Relaxed structures from a DFT study of BH3 adsorbed on Ir(111) precovered with 13.6 F per nm²

They can include metastable forms and reference structures, such as a clean host or a free molecule. Learned potentials proposed many of the starting structures, and made any amorphous part.

A slab (BF14H3Ir96), relaxed in rev-vdW-DF2 with the first 64 atoms held:
114
Lattice="10.9144 0 0 -5.4572 9.4522 0 0 0 27.5" pbc="T T F"
Ir 1.364 0.788 6
Ir 4.093 0.788 6
Ir 6.822 0.788 6
Ir 9.55 0.788 6
Ir 0 3.151 6
Ir 2.729 3.151 6
Ir 5.457 3.151 6
Ir 8.186 3.151 6
Ir -1.364 5.514 6
Ir 1.364 5.514 6
Ir 4.093 5.514 6
Ir 6.822 5.514 6
Ir -2.729 7.877 6
Ir 0 7.877 6
Ir 2.729 7.877 6
Ir 5.457 7.877 6
Ir 0 0 8.228
Ir 2.729 0 8.228
Ir 5.457 0 8.228
Ir 8.186 0 8.228
Ir -1.364 2.363 8.228
Ir 1.364 2.363 8.228
Ir 4.093 2.363 8.228
Ir 6.822 2.363 8.228
Ir -2.729 4.726 8.228
Ir 0 4.726 8.228
Ir 2.729 4.726 8.228
Ir 5.457 4.726 8.228
Ir -4.093 7.089 8.228
Ir -1.364 7.089 8.228
Ir 1.364 7.089 8.228
Ir 4.093 7.089 8.228
Ir 0 1.575 10.456
Ir 2.729 1.575 10.456
Ir 5.457 1.575 10.456
Ir 8.186 1.575 10.456
Ir -1.364 3.938 10.456
Ir 1.364 3.938 10.456
Ir 4.093 3.938 10.456
Ir 6.822 3.938 10.456
Ir -2.729 6.301 10.456
Ir 0 6.301 10.456
Ir 2.729 6.301 10.456
Ir 5.457 6.301 10.456
Ir -4.093 8.665 10.456
Ir -1.364 8.665 10.456
Ir 1.364 8.665 10.456
Ir 4.093 8.665 10.456
Ir 1.364 0.788 12.684
Ir 4.093 0.788 12.684
Ir 6.822 0.788 12.684
Ir 9.55 0.788 12.684
Ir 0 3.151 12.684
Ir 2.729 3.151 12.684
Ir 5.457 3.151 12.684
Ir 8.186 3.151 12.684
Ir -1.364 5.514 12.684
Ir 1.364 5.514 12.684
Ir 4.093 5.514 12.684
Ir 6.822 5.514 12.684
Ir -2.729 7.877 12.684
Ir 0 7.877 12.684
Ir 2.729 7.877 12.684
Ir 5.457 7.877 12.684
Ir 0.012 0 14.949
Ir 5.443 0.011 14.911
Ir 8.207 0.009 14.912
Ir -1.356 2.365 14.948
Ir 4.101 2.362 14.948
Ir 6.828 2.361 14.945
Ir 0.003 4.718 14.942
Ir 2.736 4.699 14.913
Ir 5.463 4.723 14.944
Ir -4.082 7.087 14.949
Ir -1.365 7.084 14.942
Ir 1.356 7.078 14.878
Ir 4.115 7.094 14.911
Ir 1.367 2.356 14.951
Ir -2.723 4.725 14.95
Ir -2.728 9.447 14.951
Ir 2.721 6.325 17.031
Ir 1.388 8.635 17.03
Ir 5.478 1.55 17.091
Ir 0.006 1.569 17.1
Ir 2.742 1.572 17.098
Ir 8.186 1.55 17.096
Ir -1.352 3.939 17.097
Ir 6.824 3.934 17.094
Ir 1.383 3.955 17.098
Ir 4.088 3.955 17.092
Ir -2.715 6.301 17.099
Ir 0.043 6.315 17.094
Ir 5.439 6.303 17.091
Ir 4.07 8.644 17.097
Ir -4.088 8.658 17.102
Ir -1.327 8.656 17.092
F 5.492 1.53 18.988
F 8.176 1.525 18.993
F 0.005 1.566 18.99
F 2.751 1.572 19.008
F -1.346 3.94 18.987
F 6.825 3.931 18.984
F 1.401 3.978 18.995
F 4.08 3.973 18.989
F -2.709 6.299 18.988
F 5.416 6.3 18.989
F 0.128 6.363 19.002
F 4.006 8.6 19.005
F -4.087 8.653 18.991
F -1.3 8.655 18.991
B 2.711 1.543 21.247
H 1.69 0.903 21.275
H 3.764 0.966 21.303
H 2.659 2.741 21.306

A slab (BF14H3Ir96), relaxed in rev-vdW-DF2 with the first 64 atoms held:
114
Lattice="10.9144 0 0 -5.4572 9.4522 0 0 0 27.5" pbc="T T F"
Ir 1.364 0.788 6
Ir 4.093 0.788 6
Ir 6.822 0.788 6
Ir 9.55 0.788 6
Ir 0 3.151 6
Ir 2.729 3.151 6
Ir 5.457 3.151 6
Ir 8.186 3.151 6
Ir -1.364 5.514 6
Ir 1.364 5.514 6
Ir 4.093 5.514 6
Ir 6.822 5.514 6
Ir -2.729 7.877 6
Ir 0 7.877 6
Ir 2.729 7.877 6
Ir 5.457 7.877 6
Ir 0 0 8.228
Ir 2.729 0 8.228
Ir 5.457 0 8.228
Ir 8.186 0 8.228
Ir -1.364 2.363 8.228
Ir 1.364 2.363 8.228
Ir 4.093 2.363 8.228
Ir 6.822 2.363 8.228
Ir -2.729 4.726 8.228
Ir 0 4.726 8.228
Ir 2.729 4.726 8.228
Ir 5.457 4.726 8.228
Ir -4.093 7.089 8.228
Ir -1.364 7.089 8.228
Ir 1.364 7.089 8.228
Ir 4.093 7.089 8.228
Ir 0 1.575 10.456
Ir 2.729 1.575 10.456
Ir 5.457 1.575 10.456
Ir 8.186 1.575 10.456
Ir -1.364 3.938 10.456
Ir 1.364 3.938 10.456
Ir 4.093 3.938 10.456
Ir 6.822 3.938 10.456
Ir -2.729 6.301 10.456
Ir 0 6.301 10.456
Ir 2.729 6.301 10.456
Ir 5.457 6.301 10.456
Ir -4.093 8.665 10.456
Ir -1.364 8.665 10.456
Ir 1.364 8.665 10.456
Ir 4.093 8.665 10.456
Ir 1.364 0.788 12.684
Ir 4.093 0.788 12.684
Ir 6.822 0.788 12.684
Ir 9.55 0.788 12.684
Ir 0 3.151 12.684
Ir 2.729 3.151 12.684
Ir 5.457 3.151 12.684
Ir 8.186 3.151 12.684
Ir -1.364 5.514 12.684
Ir 1.364 5.514 12.684
Ir 4.093 5.514 12.684
Ir 6.822 5.514 12.684
Ir -2.729 7.877 12.684
Ir 0 7.877 12.684
Ir 2.729 7.877 12.684
Ir 5.457 7.877 12.684
Ir 0.006 0.006 14.947
Ir 5.463 0.006 14.947
Ir -1.357 2.356 14.948
Ir 1.366 2.356 14.948
Ir 4.102 2.357 14.948
Ir 6.824 2.355 14.948
Ir 0.005 4.722 14.938
Ir 2.733 4.706 14.916
Ir 5.462 4.722 14.938
Ir 8.191 4.706 14.916
Ir -4.096 7.094 14.912
Ir -1.35 7.095 14.914
Ir 1.362 7.095 14.913
Ir 4.107 7.096 14.914
Ir -2.722 9.449 14.946
Ir 2.736 9.45 14.947
Ir -2.722 6.297 17.037
Ir 2.735 6.297 17.037
Ir 0.007 1.571 17.096
Ir 2.736 1.57 17.096
Ir 5.465 1.571 17.096
Ir 8.194 1.57 17.1
Ir -1.367 3.956 17.093
Ir 1.376 3.953 17.093
Ir 4.091 3.955 17.092
Ir 6.834 3.954 17.095
Ir 0.008 6.298 17.089
Ir 5.466 6.298 17.09
Ir -4.075 8.637 17.094
Ir -1.362 8.64 17.096
Ir 1.382 8.637 17.096
Ir 4.096 8.64 17.098
F 0.009 1.571 18.986
F 2.739 1.567 19.005
F 5.469 1.571 18.986
F 8.197 1.569 18.989
F -1.376 3.98 18.991
F 1.395 3.982 18.991
F 4.081 3.98 18.99
F 6.852 3.981 18.992
F 0.009 6.298 18.995
F 5.465 6.298 18.995
F -4.062 8.609 18.993
F -1.371 8.606 18.994
F 1.394 8.612 18.993
F 4.088 8.609 18.995
H 1.718 0.929 21.299
H 3.79 0.985 21.302
B 2.739 1.568 21.258
H 2.696 2.766 21.308
